Relaxed point defects in MgNa2SbBr (P4/nmm)

Each is one defect in a periodic cell, named by the atoms that it adds and removes. Nearby atoms may have rearranged, and its site needn't be the most stable one. Unless it was free, the lattice is the bulk crystal's, which may come from another functional.

One interstitial H atom (Br20HMg20Na40Sb20, charge +1), relaxed in r2SCAN:
101
Lattice="4.5325 -9.0651 0 9.0651 4.5325 0 0 -4.5325 27.1147" pbc="T T T"
Na 10.207 1.116 1.149
Na 5.633 -7.968 1.163
Na 5.702 -3.353 1.16
Na 10.194 -3.427 1.233
Na 5.662 1.133 1.15
Sb 3.4 -5.672 2.106
Sb 7.927 -5.668 2.112
Sb 3.396 -1.133 2.102
Sb 7.935 -1.131 2.11
Sb 7.928 3.39 2.11
Mg 7.928 -7.937 3.882
Mg 5.662 -5.668 3.882
Mg 10.196 -5.674 3.89
Mg 3.398 -3.4 3.875
Mg 7.926 -3.399 3.889
Mg 12.465 -3.406 3.887
Mg 1.132 -1.138 3.882
Mg 5.662 -1.132 3.881
Mg 10.198 -1.133 3.885
Mg 7.931 1.13 3.888
Sb 5.655 -3.4 5.647
Sb 10.196 -3.402 5.648
Sb 5.665 -7.934 5.65
Sb 5.662 1.129 5.654
Sb 10.201 1.13 5.651
Na 3.392 -5.667 6.533
Na 7.921 -5.665 6.532
Na 12.459 -5.666 6.533
Na 3.391 -1.133 6.533
Na 7.923 -1.134 6.532
Na 5.677 -7.917 9.173
Na 1.144 -3.385 9.173
Na 5.676 -3.384 9.174
Na 10.208 -3.385 9.174
Na 5.676 1.148 9.172
Br 3.404 -5.66 9.292
Br 7.934 -5.658 9.291
Br 12.468 -5.66 9.292
Br 3.403 -1.127 9.292
Br 7.937 -1.129 9.291
Br 5.67 -7.927 12.083
Br 10.202 -7.928 12.08
Na 3.409 -5.652 12.147
Na 7.942 -5.652 12.145
Na 12.475 -5.651 12.147
Br 1.137 -3.396 12.084
Br 5.67 -3.394 12.083
Br 10.204 -3.395 12.084
Na 3.409 -1.119 12.146
Na 7.942 -1.119 12.146
Na 5.656 -7.945 14.928
Na 10.189 -7.943 14.922
Na 1.124 -3.413 14.931
Na 5.657 -3.412 14.927
Na 10.19 -3.413 14.929
Br 3.395 -5.67 15.015
Br 7.928 -5.671 15.014
Br 12.462 -5.67 15.016
Br 3.396 -1.138 15.014
Br 7.929 -1.139 15.015
Br 5.659 -7.937 17.809
Br 10.195 -7.94 17.801
Br 1.134 -3.402 17.813
Br 5.662 -3.407 17.805
Br 10.196 -3.403 17.808
Na 7.92 -10.206 17.881
Na 3.387 -5.674 17.882
Na 7.924 -5.675 17.879
Na 12.454 -5.678 17.884
Na 7.921 -1.146 17.88
Na 10.205 -7.925 20.542
Na 5.638 -3.421 20.548
Na 5.635 -7.923 20.553
Na 1.148 -3.409 20.562
Na 10.236 -3.391 20.553
Sb 7.928 -5.65 21.446
Sb 3.403 -10.204 21.469
Sb 7.932 -10.191 21.469
Sb 3.395 -5.654 21.486
Sb 7.941 -1.164 21.45
Mg 12.494 -7.968 23.169
Mg 7.853 -7.9 23.152
Mg 10.187 -5.638 23.182
Mg 5.686 -1.218 23.163
Mg 5.659 -10.197 23.26
Mg 3.424 -7.928 23.253
Mg 1.138 -5.694 23.265
Mg 5.656 -5.626 23.255
Mg 3.366 -3.395 23.268
Mg 7.942 -3.412 23.266
H 9.072 -9.031 24.469
Sb 5.596 -12.472 25.028
Sb 5.72 -7.896 25.014
Sb 10.225 -3.454 25.025
Sb 5.652 -3.36 25.026
Sb 10.273 -7.879 25.108
Na 7.793 -10.334 26.132
Na 3.599 -9.98 26.14
Na 3.393 -5.665 26.08
Na 7.895 -5.609 26.092
Na 7.976 -1.198 26.086

One interstitial H atom (Br20HMg20Na40Sb20, charge -1), loosely relaxed in r2SCAN:
101
Lattice="4.5325 -9.0651 0 9.0651 4.5325 0 0 -4.5325 27.1147" pbc="T T T"
Na 5.675 -7.926 1.04
Na 5.677 -3.427 1.169
Na 10.227 -3.399 1.176
Na 5.639 1.118 1.176
Na 10.189 1.158 1.169
Sb 3.357 -5.637 2.093
Sb 7.969 -5.634 2.098
Sb 3.439 -1.16 2.095
Sb 7.933 -1.134 2.122
Sb 7.891 3.36 2.092
H 5.655 -7.939 3.032
Mg 7.758 -7.928 3.836
Mg 5.66 -5.847 3.828
Mg 12.643 -3.404 3.825
Mg 1.135 -0.948 3.825
Mg 10.199 -5.666 3.876
Mg 3.398 -3.399 3.872
Mg 7.928 -3.412 3.886
Mg 5.656 -1.132 3.889
Mg 10.208 -1.135 3.888
Mg 7.934 1.145 3.886
Sb 5.659 -3.434 5.632
Sb 10.225 -3.398 5.634
Sb 5.638 1.134 5.639
Sb 10.202 1.166 5.631
Sb 5.665 -7.928 5.953
Na 3.403 -5.666 6.509
Na 7.917 -5.663 6.512
Na 12.477 -5.652 6.512
Na 3.386 -1.127 6.51
Na 7.926 -1.132 6.5
Na 5.676 -7.91 9.12
Na 1.143 -3.378 9.07
Na 5.674 -3.386 9.067
Na 10.207 -3.382 9.069
Na 5.674 1.151 9.071
Br 12.424 -5.711 9.324
Br 3.346 -5.614 9.322
Br 7.982 -5.603 9.322
Br 3.46 -1.168 9.321
Br 7.937 -1.125 9.302
Br 5.668 -7.928 12.097
Br 10.193 -7.937 12.105
Na 7.943 -5.648 12.149
Br 1.128 -3.385 12.106
Br 5.677 -3.402 12.105
Br 10.209 -3.386 12.105
Na 3.409 -1.123 12.148
Na 7.943 -1.119 12.139
Na 3.399 -5.65 12.15
Na 12.455 -5.662 12.155
Na 5.664 -7.946 14.95
Na 10.194 -7.948 14.954
Br 3.399 -5.669 15.043
Br 7.933 -5.672 15.042
Br 12.462 -5.669 15.044
Na 1.127 -3.415 14.954
Na 5.665 -3.414 14.954
Na 10.198 -3.412 14.954
Br 3.398 -1.141 15.042
Br 7.93 -1.139 15.038
Br 5.663 -7.94 17.813
Br 10.196 -7.939 17.815
Br 1.129 -3.406 17.815
Br 5.664 -3.407 17.815
Br 10.194 -3.407 17.815
Na 7.924 -10.214 17.987
Na 3.391 -5.682 17.987
Na 7.924 -5.682 17.987
Na 12.456 -5.681 17.986
Na 7.924 -1.149 17.983
Na 5.672 -7.936 20.6
Na 10.204 -7.936 20.601
Na 1.138 -3.402 20.6
Na 5.672 -3.405 20.601
Na 10.204 -3.399 20.6
Sb 3.396 -10.198 21.434
Sb 7.936 -10.194 21.435
Sb 3.404 -5.668 21.435
Sb 7.936 -5.667 21.438
Sb 7.93 -1.138 21.432
Mg 5.666 -10.195 23.228
Mg 3.4 -7.933 23.235
Mg 7.934 -7.931 23.238
Mg 12.461 -7.933 23.229
Mg 1.133 -5.671 23.227
Mg 5.668 -5.669 23.235
Mg 10.198 -5.665 23.238
Mg 3.404 -3.4 23.226
Mg 7.931 -3.401 23.235
Mg 5.667 -1.134 23.235
Sb 5.668 -12.467 24.971
Sb 5.666 -7.935 24.991
Sb 10.2 -7.935 24.991
Sb 5.664 -3.401 24.989
Sb 10.198 -3.399 24.991
Na 3.389 -10.19 26.066
Na 7.929 -10.193 26.071
Na 3.399 -5.666 26.072
Na 7.927 -5.668 26.093
Na 7.921 -1.135 26.071

One interstitial H atom (Br20HMg20Na40Sb20, atomic moments summing to 0.4 μB), relaxed in r2SCAN:
101
Lattice="4.5325 -9.0651 0 9.0651 4.5325 0 0 -4.5325 27.1147" pbc="T T T"
Na 5.646 -7.95 1.103
Na 5.686 -3.379 1.105
Na 10.205 -3.409 1.15
Na 5.679 1.128 1.094
Na 10.208 1.128 1.091
Sb 3.404 -5.662 2.123
Sb 7.932 -5.665 2.126
Sb 3.399 -1.129 2.118
Sb 7.937 -1.13 2.119
Sb 7.932 3.399 2.119
Mg 7.93 -7.932 3.884
Mg 5.665 -5.663 3.889
Mg 10.2 -5.666 3.888
Mg 3.401 -3.395 3.882
Mg 7.93 -3.395 3.89
Mg 12.467 -3.399 3.887
Mg 1.134 -1.133 3.884
Mg 5.666 -1.129 3.882
Mg 10.201 -1.13 3.886
Mg 7.934 1.134 3.885
Sb 5.667 -7.932 5.669
Sb 5.66 -3.394 5.668
Sb 10.198 -3.397 5.666
Sb 5.664 1.134 5.664
Sb 10.201 1.134 5.667
Na 3.394 -5.664 6.519
Na 7.924 -5.661 6.52
Na 12.458 -5.663 6.52
Na 3.393 -1.13 6.522
Na 7.924 -1.131 6.52
Na 5.674 -7.916 9.133
Na 1.141 -3.382 9.133
Na 5.673 -3.382 9.134
Na 10.206 -3.382 9.133
Na 5.673 1.15 9.133
Br 3.403 -5.657 9.29
Br 7.933 -5.657 9.29
Br 12.466 -5.659 9.291
Br 3.402 -1.125 9.293
Br 7.936 -1.126 9.291
Br 5.669 -7.926 12.075
Br 10.199 -7.928 12.075
Br 1.135 -3.394 12.075
Br 5.667 -3.393 12.076
Br 10.203 -3.394 12.075
Na 3.406 -5.65 12.153
Na 7.937 -5.651 12.153
Na 12.47 -5.65 12.155
Na 3.402 -1.119 12.157
Na 7.935 -1.119 12.155
Na 5.663 -7.946 14.954
Na 10.193 -7.947 14.953
Br 3.396 -5.669 15.025
Br 7.933 -5.674 15.023
Br 12.465 -5.668 15.027
Na 1.126 -3.416 14.952
Na 5.663 -3.414 14.954
Na 10.195 -3.414 14.955
Br 3.398 -1.14 15.033
Br 7.927 -1.142 15.023
Br 5.653 -7.926 17.816
Br 10.204 -7.926 17.814
Br 1.118 -3.423 17.811
Br 5.684 -3.418 17.816
Br 10.191 -3.405 17.819
Na 7.923 -10.214 17.982
Na 3.396 -5.678 17.967
Na 7.926 -5.682 17.965
Na 12.46 -5.681 17.97
Na 7.922 -1.15 17.963
Na 5.684 -7.929 20.591
Na 10.203 -7.935 20.586
Na 1.144 -3.401 20.582
Na 5.675 -3.397 20.591
Na 10.208 -3.398 20.592
Sb 7.932 -10.204 21.375
Sb 3.407 -10.189 21.451
Sb 3.407 -5.659 21.452
Sb 7.945 -5.68 21.481
Sb 7.914 -1.13 21.473
Mg 5.693 -10.184 23.225
Mg 3.413 -7.92 23.238
Mg 12.486 -7.923 23.215
Mg 1.14 -5.661 23.23
Mg 5.675 -5.657 23.246
Mg 10.21 -5.642 23.227
Mg 3.411 -3.377 23.221
Mg 7.93 -3.389 23.248
Mg 7.944 -7.983 23.271
Mg 5.607 -1.119 23.28
H 8.752 -9.353 24.358
Sb 5.667 -12.459 24.995
Sb 5.674 -7.906 25.011
Sb 5.679 -3.396 25.013
Sb 10.208 -3.391 25.003
Sb 10.338 -7.803 25.102
Na 3.502 -10.081 26.047
Na 3.399 -5.652 26.025
Na 7.927 -5.639 26.027
Na 7.945 -1.143 26.025
Na 7.847 -10.293 26.077
